Relaxed structures: CaNb6Sn6

In CaNb6Sn6, one Sn atom in 18 (site 2 of 3) was replaced by Al, Pb or Bi. All runs used one cell of 39 atoms, in which the atoms and the lattice relaxed.

CaNb6Sn6 (P6/mmm), relaxed in r2SCAN:
{"group": "P6/mmm", "cell": {"a": 5.789, "c": 9.718}, "sites": [["Ca", "1a", 0, 0, 0], ["Nb", "6i", 0, 0.5, 0.2509], ["Sn", "2c", "1/3", "2/3", 0], ["Sn", "2d", "1/3", "2/3", 0.5], ["Sn", "2e", 0, 0, 0.3083]]}

CaNb6Sn6 (P6/mmm), relaxed in PBEsol:
{"group": "P6/mmm", "cell": {"a": 5.741, "c": 9.6}, "sites": [["Ca", "1a", 0, 0, 0], ["Nb", "6i", 0, 0.5, 0.2505], ["Sn", "2c", "1/3", "2/3", 0], ["Sn", "2d", "1/3", "2/3", 0.5], ["Sn", "2e", 0, 0, 0.3139]]}

CaNb6Sn6 (P6/mmm), relaxed in r2SCAN+rVV10:
{"group": "P6/mmm", "cell": {"a": 5.773, "c": 9.67}, "sites": [["Ca", "1a", 0, 0, 0], ["Nb", "6i", 0, 0.5, 0.2508], ["Sn", "2c", "1/3", "2/3", 0], ["Sn", "2d", "1/3", "2/3", 0.5], ["Sn", "2e", 0, 0, 0.3106]]}

CaNb6Sn6 (P6/mmm), relaxed in HSE06:
{"group": "P6/mmm", "cell": {"a": 5.761, "c": 9.69}, "sites": [["Ca", "1a", 0, 0, 0], ["Nb", "6i", 0, 0.5, 0.2508], ["Sn", "2c", "1/3", "2/3", 0], ["Sn", "2d", "1/3", "2/3", 0.5], ["Sn", "2e", 0, 0, 0.3082]]}

CaNb6Sn6 (P6/mmm), relaxed in HSEsol:
{"group": "P6/mmm", "cell": {"a": 5.72, "c": 9.607}, "sites": [["Ca", "1a", 0, 0, 0], ["Nb", "6i", 0, 0.5, 0.2509], ["Sn", "2c", "1/3", "2/3", 0], ["Sn", "2d", "1/3", "2/3", 0.5], ["Sn", "2e", 0, 0, 0.3085]]}

Al substituting for Sn (site 2 of 3) in CaNb6Sn6 (P6/mmm), 1 in 18, relaxed in r2SCAN:
{"group": "P-62m", "cell": {"a": 10.012, "c": 9.702}, "sites": [["Al", "1b", 0, 0, 0.5], ["Ca", "3f", 0, 0.6662, 0], ["Nb", "6i", 0, 0.1648, 0.2521], ["Nb", "12l", 0.1669, 0.5006, 0.2512], ["Sn", "1a", 0, 0, 0], ["Sn", "2c", "1/3", "2/3", 0], ["Sn", "2d", "1/3", "2/3", 0.5], ["Sn", "3f", 0, 0.333, 0], ["Sn", "3g", 0, 0.3257, 0.5], ["Sn", "6i", 0, 0.6675, 0.3092]]}

Al substituting for Sn (site 2 of 3) in CaNb6Sn6 (P6/mmm), 1 in 18, relaxed in PBEsol:
{"group": "P-62m", "cell": {"a": 9.927, "c": 9.588}, "sites": [["Al", "1b", 0, 0, 0.5], ["Ca", "3f", 0, 0.3337, 0], ["Nb", "6i", 0, 0.8352, 0.2518], ["Nb", "12l", 0.1668, 0.6662, 0.2508], ["Sn", "1a", 0, 0, 0], ["Sn", "2c", "1/3", "2/3", 0], ["Sn", "2d", "1/3", "2/3", 0.5], ["Sn", "3f", 0, 0.6671, 0], ["Sn", "3g", 0, 0.6735, 0.5], ["Sn", "6i", 0, 0.3325, 0.3147]]}

Al substituting for Sn (site 2 of 3) in CaNb6Sn6 (P6/mmm), 1 in 18, relaxed in r2SCAN+rVV10:
{"group": "P-62m", "cell": {"a": 9.985, "c": 9.658}, "sites": [["Al", "1b", 0, 0, 0.5], ["Ca", "3f", 0, 0.6663, 0], ["Nb", "6i", 0, 0.1649, 0.252], ["Nb", "12l", 0.1668, 0.5006, 0.2511], ["Sn", "1a", 0, 0, 0], ["Sn", "2c", "1/3", "2/3", 0], ["Sn", "2d", "1/3", "2/3", 0.5], ["Sn", "3f", 0, 0.3329, 0], ["Sn", "3g", 0, 0.326, 0.5], ["Sn", "6i", 0, 0.6675, 0.311]]}

Al substituting for Sn (site 2 of 3) in CaNb6Sn6 (P6/mmm), 1 in 18, relaxed in HSE06:
{"group": "P-62m", "cell": {"a": 9.967, "c": 9.671}, "sites": [["Al", "1b", 0, 0, 0.5], ["Ca", "3f", 0, 0.6661, 0], ["Nb", "6i", 0, 0.1649, 0.2521], ["Nb", "12l", 0.167, 0.5008, 0.2511], ["Sn", "1a", 0, 0, 0], ["Sn", "2c", "1/3", "2/3", 0], ["Sn", "2d", "1/3", "2/3", 0.5], ["Sn", "3f", 0, 0.3328, 0], ["Sn", "3g", 0, 0.3265, 0.5], ["Sn", "6i", 0, 0.6676, 0.309]]}

Al substituting for Sn (site 2 of 3) in CaNb6Sn6 (P6/mmm), 1 in 18, relaxed in HSEsol:
{"group": "P-62m", "cell": {"a": 9.895, "c": 9.593}, "sites": [["Al", "1b", 0, 0, 0.5], ["Ca", "3f", 0, 0.6661, 0], ["Nb", "6i", 0, 0.165, 0.252], ["Nb", "12l", 0.167, 0.5007, 0.2511], ["Sn", "1a", 0, 0, 0], ["Sn", "2c", "1/3", "2/3", 0], ["Sn", "2d", "1/3", "2/3", 0.5], ["Sn", "3f", 0, 0.3329, 0], ["Sn", "3g", 0, 0.3266, 0.5], ["Sn", "6i", 0, 0.6676, 0.3094]]}

Pb substituting for Sn (site 2 of 3) in CaNb6Sn6 (P6/mmm), 1 in 18, relaxed in r2SCAN:
{"group": "P-62m", "cell": {"a": 10.03, "c": 9.741}, "sites": [["Ca", "3f", 0, 0.3332, 0], ["Nb", "6i", 0, 0.8323, 0.2493], ["Nb", "12l", 0.1665, 0.6666, 0.2507], ["Pb", "1b", 0, 0, 0.5], ["Sn", "1a", 0, 0, 0], ["Sn", "2c", "1/3", "2/3", 0], ["Sn", "2d", "1/3", "2/3", 0.5], ["Sn", "3f", 0, 0.6661, 0], ["Sn", "3g", 0, 0.665, 0.5], ["Sn", "6i", 0, 0.3332, 0.3073]]}

Pb substituting for Sn (site 2 of 3) in CaNb6Sn6 (P6/mmm), 1 in 18, relaxed in PBEsol:
{"group": "P-62m", "cell": {"a": 9.946, "c": 9.622}, "sites": [["Ca", "3f", 0, 0.3331, 0], ["Nb", "6i", 0, 0.8323, 0.2489], ["Nb", "12l", 0.1666, 0.6666, 0.2504], ["Pb", "1b", 0, 0, 0.5], ["Sn", "1a", 0, 0, 0], ["Sn", "2c", "1/3", "2/3", 0], ["Sn", "2d", "1/3", "2/3", 0.5], ["Sn", "3f", 0, 0.666, 0], ["Sn", "3g", 0, 0.6651, 0.5], ["Sn", "6i", 0, 0.3332, 0.313]]}

Pb substituting for Sn (site 2 of 3) in CaNb6Sn6 (P6/mmm), 1 in 18, relaxed in r2SCAN+rVV10:
{"group": "P-62m", "cell": {"a": 10.002, "c": 9.692}, "sites": [["Ca", "3f", 0, 0.3331, 0], ["Nb", "6i", 0, 0.8323, 0.2493], ["Nb", "12l", 0.1666, 0.6666, 0.2506], ["Pb", "1b", 0, 0, 0.5], ["Sn", "1a", 0, 0, 0], ["Sn", "2c", "1/3", "2/3", 0], ["Sn", "2d", "1/3", "2/3", 0.5], ["Sn", "3f", 0, 0.6661, 0], ["Sn", "3g", 0, 0.6651, 0.5], ["Sn", "6i", 0, 0.3332, 0.3098]]}

Pb substituting for Sn (site 2 of 3) in CaNb6Sn6 (P6/mmm), 1 in 18, relaxed in HSE06:
{"group": "P-62m", "cell": {"a": 9.981, "c": 9.712}, "sites": [["Ca", "3f", 0, 0.6669, 0], ["Nb", "6i", 0, 0.1677, 0.2494], ["Nb", "12l", 0.1665, 0.4999, 0.2506], ["Pb", "1b", 0, 0, 0.5], ["Sn", "1a", 0, 0, 0], ["Sn", "2c", "1/3", "2/3", 0], ["Sn", "2d", "1/3", "2/3", 0.5], ["Sn", "3f", 0, 0.3338, 0], ["Sn", "3g", 0, 0.335, 0.5], ["Sn", "6i", 0, 0.6667, 0.3073]]}

Pb substituting for Sn (site 2 of 3) in CaNb6Sn6 (P6/mmm), 1 in 18, relaxed in HSEsol:
{"group": "P-62m", "cell": {"a": 9.909, "c": 9.629}, "sites": [["Ca", "3f", 0, 0.6669, 0], ["Nb", "6i", 0, 0.1677, 0.2495], ["Nb", "12l", 0.1665, 0.4999, 0.2507], ["Pb", "1b", 0, 0, 0.5], ["Sn", "1a", 0, 0, 0], ["Sn", "2c", "1/3", "2/3", 0], ["Sn", "2d", "1/3", "2/3", 0.5], ["Sn", "3f", 0, 0.3338, 0], ["Sn", "3g", 0, 0.335, 0.5], ["Sn", "6i", 0, 0.6667, 0.3075]]}

Bi substituting for Sn (site 2 of 3) in CaNb6Sn6 (P6/mmm), 1 in 18, relaxed in r2SCAN:
{"group": "P-62m", "cell": {"a": 10.04, "c": 9.71}, "sites": [["Bi", "1b", 0, 0, 0.5], ["Ca", "3f", 0, 0.6668, 0], ["Nb", "6i", 0, 0.1681, 0.2501], ["Nb", "12l", 0.1664, 0.4995, 0.2505], ["Sn", "1a", 0, 0, 0], ["Sn", "2c", "1/3", "2/3", 0], ["Sn", "2d", "1/3", "2/3", 0.5], ["Sn", "3f", 0, 0.3333, 0], ["Sn", "3g", 0, 0.3403, 0.5], ["Sn", "6i", 0, 0.6661, 0.3096]]}

Bi substituting for Sn (site 2 of 3) in CaNb6Sn6 (P6/mmm), 1 in 18, relaxed in PBEsol:
{"group": "P-62m", "cell": {"a": 9.955, "c": 9.597}, "sites": [["Bi", "1b", 0, 0, 0.5], ["Ca", "3f", 0, 0.3332, 0], ["Nb", "6i", 0, 0.832, 0.2497], ["Nb", "12l", 0.1665, 0.6669, 0.2502], ["Sn", "1a", 0, 0, 0], ["Sn", "2c", "1/3", "2/3", 0], ["Sn", "2d", "1/3", "2/3", 0.5], ["Sn", "3f", 0, 0.6667, 0], ["Sn", "3g", 0, 0.6604, 0.5], ["Sn", "6i", 0, 0.3338, 0.3147]]}

Bi substituting for Sn (site 2 of 3) in CaNb6Sn6 (P6/mmm), 1 in 18, relaxed in r2SCAN+rVV10:
{"group": "P-62m", "cell": {"a": 10.012, "c": 9.662}, "sites": [["Bi", "1b", 0, 0, 0.5], ["Ca", "3f", 0, 0.3332, 0], ["Nb", "6i", 0, 0.832, 0.2501], ["Nb", "12l", 0.1665, 0.667, 0.2504], ["Sn", "1a", 0, 0, 0], ["Sn", "2c", "1/3", "2/3", 0], ["Sn", "2d", "1/3", "2/3", 0.5], ["Sn", "3f", 0, 0.6667, 0], ["Sn", "3g", 0, 0.6599, 0.5], ["Sn", "6i", 0, 0.3339, 0.3119]]}

Bi substituting for Sn (site 2 of 3) in CaNb6Sn6 (P6/mmm), 1 in 18, relaxed in HSE06:
{"group": "P-62m", "cell": {"a": 9.988, "c": 9.682}, "sites": [["Bi", "1b", 0, 0, 0.5], ["Ca", "3f", 0, 0.6669, 0], ["Nb", "6i", 0, 0.1679, 0.2502], ["Nb", "12l", 0.1663, 0.4994, 0.2505], ["Sn", "1a", 0, 0, 0], ["Sn", "2c", "1/3", "2/3", 0], ["Sn", "2d", "1/3", "2/3", 0.5], ["Sn", "3f", 0, 0.3333, 0], ["Sn", "3g", 0, 0.3401, 0.5], ["Sn", "6i", 0, 0.666, 0.3094]]}

Bi substituting for Sn (site 2 of 3) in CaNb6Sn6 (P6/mmm), 1 in 18, relaxed in HSEsol:
{"group": "P-62m", "cell": {"a": 9.918, "c": 9.597}, "sites": [["Bi", "1b", 0, 0, 0.5], ["Ca", "3f", 0, 0.3331, 0], ["Nb", "6i", 0, 0.8322, 0.2503], ["Nb", "12l", 0.1664, 0.667, 0.2505], ["Sn", "1a", 0, 0, 0], ["Sn", "2c", "1/3", "2/3", 0], ["Sn", "2d", "1/3", "2/3", 0.5], ["Sn", "3f", 0, 0.6667, 0], ["Sn", "3g", 0, 0.6601, 0.5], ["Sn", "6i", 0, 0.334, 0.3101]]}
